Relaxed structures from a DFT study of the reaction C (second layer) + Si (top layer) → C (top layer) + Si (second layer) (direct exchange between the top two layers; the two bonded atoms swap places directly, with no adatom or vacancy to help) on Cl-covered Si(001)-2×1

They can include metastable forms and reference structures, such as a clean host or a free molecule. Learned potentials proposed many of the starting structures, and made any amorphous part.

A slab (CCl16H32Si111), relaxed in r2SCAN+rVV10 with the first 64 atoms held:
160
Lattice="15.3748 0 0 0 15.3748 0 0 0 22.5" pbc="T T F"
H 1.922 0.789 6
H 5.766 0.789 6
H 9.609 0.789 6
H 13.453 0.789 6
H 1.922 3.055 6
H 5.766 3.055 6
H 9.609 3.055 6
H 13.453 3.055 6
H 1.922 4.633 6
H 5.766 4.633 6
H 9.609 4.633 6
H 13.453 4.633 6
H 1.922 6.899 6
H 5.766 6.899 6
H 9.609 6.899 6
H 13.453 6.899 6
H 1.922 8.476 6
H 5.766 8.476 6
H 9.609 8.476 6
H 13.453 8.476 6
H 1.922 10.742 6
H 5.766 10.742 6
H 9.609 10.742 6
H 13.453 10.742 6
H 1.922 12.32 6
H 5.766 12.32 6
H 9.609 12.32 6
H 13.453 12.32 6
H 1.922 14.586 6
H 5.766 14.586 6
H 9.609 14.586 6
H 13.453 14.586 6
Si 1.922 1.922 6.968
Si 5.766 1.922 6.968
Si 9.609 1.922 6.968
Si 13.453 1.922 6.968
Si 1.922 5.766 6.968
Si 5.766 5.766 6.968
Si 9.609 5.766 6.968
Si 13.453 5.766 6.968
Si 1.922 9.609 6.968
Si 5.766 9.609 6.968
Si 9.609 9.609 6.968
Si 13.453 9.609 6.968
Si 1.922 13.453 6.968
Si 5.766 13.453 6.968
Si 9.609 13.453 6.968
Si 13.453 13.453 6.968
Si 0 1.922 8.327
Si 3.844 1.922 8.327
Si 7.687 1.922 8.327
Si 11.531 1.922 8.327
Si 0 5.766 8.327
Si 3.844 5.766 8.327
Si 7.687 5.766 8.327
Si 11.531 5.766 8.327
Si 0 9.609 8.327
Si 3.844 9.609 8.327
Si 7.687 9.609 8.327
Si 11.531 9.609 8.327
Si 0 13.453 8.327
Si 3.844 13.453 8.327
Si 7.687 13.453 8.327
Si 11.531 13.453 8.327
Si 3.876 0 9.688
Si 7.656 0 9.687
Si 11.554 0 9.692
Si 15.34 0 9.687
Si 7.644 3.842 9.678
Si 11.566 3.842 9.681
Si 15.339 3.848 9.694
Si 3.884 3.851 9.697
Si 3.866 7.687 9.675
Si 7.653 7.687 9.674
Si 11.584 7.687 9.662
Si 15.35 7.687 9.685
Si 3.884 11.524 9.697
Si 7.644 11.533 9.678
Si 11.566 11.533 9.68
Si 15.34 11.527 9.693
Si 9.601 3.815 10.933
Si 9.631 7.687 10.907
Si 9.601 11.559 10.933
Si 1.92 0 10.964
Si 9.6 0 10.98
Si 1.924 3.848 10.968
Si 1.924 7.687 10.969
Si 1.924 11.527 10.968
Si 5.77 0 11.128
Si 13.447 0 11.126
Si 5.78 3.868 11.149
Si 13.442 3.855 11.138
Si 5.753 7.687 11.099
Si 13.458 7.687 11.115
Si 5.78 11.507 11.149
Si 13.442 11.519 11.138
Si 9.626 5.753 12.198
Si 9.626 9.622 12.198
Si 1.92 1.923 12.286
Si 9.599 1.927 12.298
Si 1.929 5.768 12.296
Si 1.929 9.606 12.296
Si 9.599 13.447 12.297
Si 1.92 13.452 12.286
Si 5.771 1.931 12.524
Si 13.444 1.925 12.526
Si 5.8 5.818 12.548
Si 13.43 5.792 12.537
Si 5.8 9.557 12.548
Si 13.43 9.583 12.537
Si 5.771 13.444 12.523
Si 13.444 13.449 12.526
Si 7.881 5.994 13.727
Si 7.882 9.382 13.728
Si 0.091 1.924 13.769
Si 3.75 1.924 13.766
Si 11.426 1.932 13.78
Si 7.776 1.987 13.788
Si 0.088 5.77 13.769
Si 3.763 5.78 13.783
Si 11.373 5.792 13.753
Si 0.088 9.604 13.769
Si 3.763 9.595 13.783
Si 11.373 9.583 13.753
Si 7.776 13.389 13.788
Si 11.426 13.443 13.78
Si 0.091 13.451 13.769
Si 3.75 13.451 13.767
C 8.397 7.687 14.578
Si 10.408 7.688 14.83
Si 0.711 0 14.981
Si 3.131 0 14.98
Si 8.384 0 14.985
Si 10.807 0 14.985
Si 0.715 3.848 14.98
Si 3.137 3.848 14.98
Si 10.803 3.871 14.975
Si 8.391 3.991 14.973
Si 0.699 7.687 14.989
Si 3.117 7.687 15.008
Si 8.391 11.385 14.972
Si 0.715 11.527 14.98
Si 3.137 11.527 14.98
Si 10.803 11.504 14.975
Cl 7.514 7.687 16.178
Cl 10.78 7.688 16.847
Cl 0.005 0 16.915
Cl 3.834 0.001 16.914
Cl 7.695 -0.001 16.925
Cl 11.511 0 16.921
Cl 0.021 3.844 16.918
Cl 3.833 3.836 16.917
Cl 7.688 3.949 16.907
Cl 11.537 3.896 16.899
Cl 15.314 7.687 16.904
Cl 7.688 11.424 16.907
Cl 0.021 11.53 16.918
Cl 3.833 11.54 16.917
Cl 11.537 11.48 16.899
Cl 3.787 7.688 16.955

A slab (CCl16H32Si111), relaxed in r2SCAN+rVV10 with the first 64 atoms held:
160
Lattice="15.3748 0 0 0 15.3748 0 0 0 22.5" pbc="T T F"
H 1.922 0.789 6
H 5.766 0.789 6
H 9.609 0.789 6
H 13.453 0.789 6
H 1.922 3.055 6
H 5.766 3.055 6
H 9.609 3.055 6
H 13.453 3.055 6
H 1.922 4.633 6
H 5.766 4.633 6
H 9.609 4.633 6
H 13.453 4.633 6
H 1.922 6.899 6
H 5.766 6.899 6
H 9.609 6.899 6
H 13.453 6.899 6
H 1.922 8.476 6
H 5.766 8.476 6
H 9.609 8.476 6
H 13.453 8.476 6
H 1.922 10.742 6
H 5.766 10.742 6
H 9.609 10.742 6
H 13.453 10.742 6
H 1.922 12.32 6
H 5.766 12.32 6
H 9.609 12.32 6
H 13.453 12.32 6
H 1.922 14.586 6
H 5.766 14.586 6
H 9.609 14.586 6
H 13.453 14.586 6
Si 1.922 1.922 6.968
Si 5.766 1.922 6.968
Si 9.609 1.922 6.968
Si 13.453 1.922 6.968
Si 1.922 5.766 6.968
Si 5.766 5.766 6.968
Si 9.609 5.766 6.968
Si 13.453 5.766 6.968
Si 1.922 9.609 6.968
Si 5.766 9.609 6.968
Si 9.609 9.609 6.968
Si 13.453 9.609 6.968
Si 1.922 13.453 6.968
Si 5.766 13.453 6.968
Si 9.609 13.453 6.968
Si 13.453 13.453 6.968
Si 0 1.922 8.327
Si 3.844 1.922 8.327
Si 7.687 1.922 8.327
Si 11.531 1.922 8.327
Si 0 5.766 8.327
Si 3.844 5.766 8.327
Si 7.687 5.766 8.327
Si 11.531 5.766 8.327
Si 0 9.609 8.327
Si 3.844 9.609 8.327
Si 7.687 9.609 8.327
Si 11.531 9.609 8.327
Si 0 13.453 8.327
Si 3.844 13.453 8.327
Si 7.687 13.453 8.327
Si 11.531 13.453 8.327
Si 3.884 0.007 9.696
Si 15.34 0.004 9.694
Si 3.866 3.844 9.675
Si 7.653 3.844 9.674
Si 11.584 3.844 9.662
Si 15.35 3.844 9.685
Si 3.884 7.68 9.696
Si 7.644 7.689 9.678
Si 11.567 7.689 9.68
Si 15.34 7.683 9.694
Si 3.876 11.531 9.688
Si 7.655 11.531 9.687
Si 11.554 11.531 9.692
Si 15.34 11.531 9.687
Si 7.644 15.373 9.678
Si 11.567 15.373 9.68
Si 9.631 3.844 10.907
Si 9.602 7.716 10.932
Si 9.601 15.346 10.933
Si 1.924 0.004 10.969
Si 1.924 3.844 10.969
Si 1.924 7.683 10.969
Si 1.92 11.531 10.964
Si 9.6 11.531 10.98
Si 5.78 0.024 11.149
Si 13.442 0.012 11.138
Si 5.753 3.844 11.099
Si 13.458 3.844 11.115
Si 5.78 7.663 11.149
Si 13.442 7.676 11.138
Si 5.77 11.531 11.128
Si 13.447 11.531 11.126
Si 9.627 1.909 12.198
Si 9.626 5.778 12.198
Si 1.929 1.925 12.296
Si 1.929 5.763 12.296
Si 1.92 9.608 12.287
Si 9.598 9.604 12.297
Si 1.92 13.454 12.287
Si 9.598 13.458 12.297
Si 13.43 1.948 12.537
Si 5.8 1.974 12.548
Si 5.8 5.713 12.548
Si 13.43 5.739 12.537
Si 5.77 9.6 12.523
Si 13.444 9.606 12.526
Si 5.77 13.462 12.523
Si 13.444 13.457 12.526
Si 7.881 2.149 13.728
Si 7.881 5.538 13.728
Si 0.088 1.926 13.77
Si 3.763 1.936 13.783
Si 11.374 1.949 13.753
Si 11.374 5.739 13.753
Si 0.088 5.761 13.77
Si 3.763 5.751 13.783
Si 7.776 9.544 13.787
Si 0.091 9.607 13.77
Si 3.75 9.607 13.767
Si 11.426 9.599 13.78
Si 0.091 13.455 13.77
Si 3.75 13.455 13.767
Si 7.776 13.518 13.788
Si 11.426 13.463 13.78
C 8.397 3.844 14.578
Si 10.407 3.844 14.829
Si 0.714 0.004 14.98
Si 3.136 0.004 14.98
Si 10.803 0.027 14.975
Si 8.391 0.146 14.973
Si 0.698 3.844 14.989
Si 3.117 3.844 15.009
Si 8.391 7.541 14.973
Si 0.715 7.683 14.98
Si 3.136 7.683 14.98
Si 10.803 7.66 14.975
Si 0.711 11.531 14.981
Si 3.131 11.531 14.981
Si 8.381 11.531 14.984
Si 10.804 11.531 14.983
Cl 7.513 3.843 16.178
Cl 10.779 3.844 16.847
Cl 0.021 -0.001 16.919
Cl 7.688 0.105 16.908
Cl 11.536 0.052 16.899
Cl 15.313 3.843 16.904
Cl 7.688 7.582 16.908
Cl 11.536 7.636 16.9
Cl 0.021 7.686 16.919
Cl 3.831 7.696 16.918
Cl 0.006 11.531 16.916
Cl 3.833 11.532 16.916
Cl 7.693 11.53 16.924
Cl 11.502 11.531 16.92
Cl 3.831 15.367 16.918
Cl 3.786 3.844 16.957
